Relaxed structures: Fm-3m NiSi2(111) on Fd-3m Bi2Ru2O7(111)

4 cells of NiSi2(111) on 1 of Bi2Ru2O7(111), with [01-1] along [10-1]; the film is strained by −4.5% and −4.5% in the plane and +4.1% along its normal. The learned potential PET-MAD placed the film on the substrate, for up to three pairs of terminations. DFT then relaxed up to 6 Å on each side of the interface, with the rest of the substrate held and the rest of the film rigid, and the same atoms of each slab alone.

The interface (8 Bi, 16 Ni, 28 O, 8 Ru and 32 Si atoms), relaxed in r2SCAN+rVV10:
92
Lattice="7.2593 0 0 -3.6296 6.2867 0 0 0 38.4" pbc="T T F"
O -1.335 5.053 7.548
O 1.497 5.06 7.526
O 0.074 2.598 7.567
Bi 3.403 6.183 7.566
Ru -1.693 3.223 7.933
O 5.162 1.256 7.992
Ru 1.819 3.17 7.994
O 3.666 3.843 7.979
Ru 0.018 6.275 7.993
O 2.302 1.332 8.449
O 3.614 6.281 9.646
O -1.49 3.326 9.839
O 1.535 3.338 9.886
O 0.022 5.948 9.886
Bi 1.84 1.062 10.71
Ru 0.012 4.2 10.818
Bi 5.561 1.068 10.971
Bi 3.681 4.293 10.984
O 3.661 2.12 11.465
O -0.034 2.484 11.855
O -1.491 5.014 11.859
O 1.513 5.06 11.861
O 5.789 0.859 13.313
O 3.636 4.582 13.309
O 1.472 0.853 13.426
Ru 0.013 2.086 13.816
Bi 3.57 2.06 13.761
Ru -1.817 5.258 13.814
Ru 1.84 5.255 13.816
O -1.497 3.328 14.345
O 1.52 3.332 14.348
O 0.016 5.937 14.348
O 0.004 1.732 15.826
O -2.132 5.43 15.823
O 2.155 5.443 15.817
O 3.623 2.097 16.035
Bi -1.767 3.176 16.604
Bi 1.769 3.179 16.636
Bi 0.006 6.234 16.635
Ru 0.006 0.008 16.85
O 1.613 0.939 17.878
O 5.654 0.935 17.878
O 3.631 4.44 17.878
O -0.006 4.192 17.977
Si 1.751 1.018 19.543
Si 5.511 1.018 19.54
Si 3.631 4.273 19.54
Si -0.002 4.196 19.644
Ni 3.629 2.104 20.435
Ni -0.001 2.097 20.578
Ni -1.821 5.25 20.577
Ni 1.817 5.248 20.576
Si -0.002 0.007 21.306
Si 3.628 0.023 21.259
Si 1.826 3.143 21.261
Si 5.43 3.143 21.26
Si -0.003 2.105 22.824
Si 3.627 2.104 22.755
Si -1.816 5.246 22.824
Si 1.81 5.246 22.823
Ni 0 0.005 23.742
Ni 3.63 0.018 23.725
Ni 1.824 3.144 23.726
Ni 5.435 3.144 23.726
Si 1.819 1.052 24.542
Si 5.447 1.052 24.543
Si 0.003 4.196 24.519
Si 3.633 4.194 24.543
Si 0.006 0.002 26.044
Si 3.635 0.002 26.044
Si -1.809 3.146 26.044
Si 1.821 3.146 26.044
Ni 1.82 1.049 26.889
Ni 5.45 1.049 26.889
Ni 0.005 4.192 26.889
Ni 3.635 4.192 26.889
Si 0.006 2.097 27.767
Si 3.635 2.097 27.767
Si -1.809 5.24 27.767
Si 1.82 5.24 27.767
Si 1.818 1.052 29.266
Si 5.448 1.052 29.266
Si 0.003 4.196 29.266
Si 3.633 4.196 29.266
Ni 0.003 2.1 30.075
Ni 3.633 2.1 30.075
Ni -1.812 5.243 30.075
Ni 1.818 5.243 30.075
Si 0.003 0.005 30.907
Si 3.633 0.005 30.907
Si -1.812 3.148 30.907
Si 1.818 3.148 30.907

The strained slab of Fm-3m NiSi2(111) alone (16 Ni and 32 Si atoms), relaxed in r2SCAN+rVV10:
48
Lattice="7.2593 0 0 -3.6296 6.2867 0 0 0 25.6" pbc="T T F"
Si 1.807 1.056 7.25
Si 5.437 1.056 7.25
Si -0.008 4.199 7.25
Si 3.622 4.199 7.25
Ni -0.006 2.102 8.05
Ni 3.624 2.102 8.05
Ni -1.821 5.246 8.05
Ni 1.809 5.246 8.05
Si 3.625 0.006 8.832
Si 7.255 0.006 8.832
Si 1.81 3.149 8.832
Si 5.44 3.149 8.832
Si -0.005 2.101 10.334
Si 3.625 2.102 10.334
Si -1.82 5.245 10.334
Si 1.81 5.245 10.334
Ni -0.004 0.005 11.206
Ni 3.626 0.005 11.206
Ni -1.818 3.148 11.206
Ni 1.811 3.148 11.206
Si 1.812 1.052 12.054
Si 5.442 1.052 12.053
Si -0.002 4.195 12.053
Si 3.627 4.195 12.053
Si -0.002 0.003 13.538
Si 3.628 0.003 13.538
Si -1.817 3.147 13.538
Si 1.813 3.147 13.538
Ni 1.813 1.05 14.383
Ni 5.442 1.05 14.383
Ni -0.002 4.193 14.383
Ni 3.627 4.193 14.383
Si -0.002 2.098 15.261
Si 3.628 2.098 15.261
Si -1.817 5.241 15.261
Si 1.813 5.241 15.261
Si 1.81 1.053 16.76
Si 5.44 1.053 16.76
Si -0.005 4.197 16.76
Si 3.625 4.197 16.76
Ni -0.005 2.1 17.569
Ni 3.625 2.1 17.569
Ni -1.819 5.244 17.569
Ni 1.81 5.244 17.569
Si 3.625 0.005 18.401
Si 7.255 0.005 18.401
Si 1.81 3.149 18.401
Si 5.44 3.149 18.401

The interface (8 Bi, 16 Ni, 28 O, 8 Ru and 32 Si atoms), relaxed in r2SCAN+rVV10:
92
Lattice="7.2593 0 0 -3.6296 6.2867 0 0 0 38.4" pbc="T T F"
O 5.033 1.269 7.588
O 2.199 1.258 7.66
O 0.179 4.093 7.722
O 3.65 3.831 7.812
Bi 0.355 2.033 8.448
Ru 3.763 1.996 8.566
Bi -1.75 4.957 8.691
Bi 1.902 5.022 8.682
O -3.47 6.219 9.393
O 2.077 2.939 9.661
O 5.077 2.94 9.717
O 3.639 0.505 9.762
O -1.434 5.004 11.103
O 1.457 5.019 11.135
O -0.003 2.451 11.225
Ru 3.637 0 11.6
Bi 0.03 0.156 11.557
Ru 5.424 3.129 11.636
Ru 1.812 3.15 11.647
O 2.121 1.221 12.103
O 5.122 1.224 12.126
O 3.622 3.689 12.066
O 1.456 3.406 13.55
O -0.052 5.832 13.542
O -1.447 3.328 13.577
O -3.597 6.284 13.868
Bi 1.918 0.881 14.563
Bi 5.551 1.163 14.58
Ru 0.017 4.171 14.63
Bi 3.509 4.196 14.557
O 3.658 2.096 15.348
O -0.028 2.458 15.627
O 1.525 5.027 15.618
O -1.48 5.073 15.616
O 1.541 0.874 17.015
O 5.746 0.874 17.014
O 3.642 4.521 16.994
Bi 3.638 2.093 17.503
Ru 0.011 1.985 17.593
Ru -1.891 5.286 17.596
Ru 1.915 5.283 17.586
O -1.538 3.287 18.028
O 1.561 3.292 18.025
O 0.011 5.974 18.029
Si -3.615 6.273 19.174
Si -1.75 3.166 19.676
Si 1.771 3.168 19.674
Si 0.011 6.219 19.677
Ni 0.011 2.03 20.448
Ni 3.638 2.091 20.444
Ni -1.853 5.259 20.45
Ni 1.874 5.262 20.449
Si 0.009 4.184 21.199
Si 1.819 1.038 21.255
Si 5.456 1.041 21.254
Si 3.638 4.191 21.255
Si 0.01 2.067 22.734
Si 3.639 2.089 22.733
Si -1.823 5.242 22.735
Si 1.842 5.242 22.734
Ni 1.829 1.044 23.642
Ni 5.448 1.045 23.641
Ni 0.008 4.185 23.582
Ni 3.638 4.179 23.642
Si -1.803 3.141 24.463
Si 1.816 3.141 24.462
Si -3.623 6.282 24.462
Si 0.007 6.275 24.463
Si 1.82 1.043 25.955
Si 5.449 1.043 25.955
Si 0.005 4.187 25.955
Si 3.635 4.187 25.955
Ni -1.811 3.139 26.8
Ni 1.818 3.139 26.8
Ni -3.626 6.282 26.8
Ni 0.003 6.282 26.8
Si 0.004 2.091 27.678
Si 3.634 2.091 27.678
Si -1.811 5.234 27.678
Si 1.819 5.234 27.678
Si -1.809 3.143 29.177
Si 1.82 3.143 29.177
Si -3.624 6.286 29.177
Si 0.005 6.286 29.177
Ni 0.005 2.094 29.986
Ni 3.635 2.094 29.986
Ni -1.81 5.238 29.986
Ni 1.82 5.238 29.986
Si 1.82 1.047 30.819
Si 5.45 1.047 30.819
Si 0.005 4.19 30.819
Si 3.635 4.19 30.819
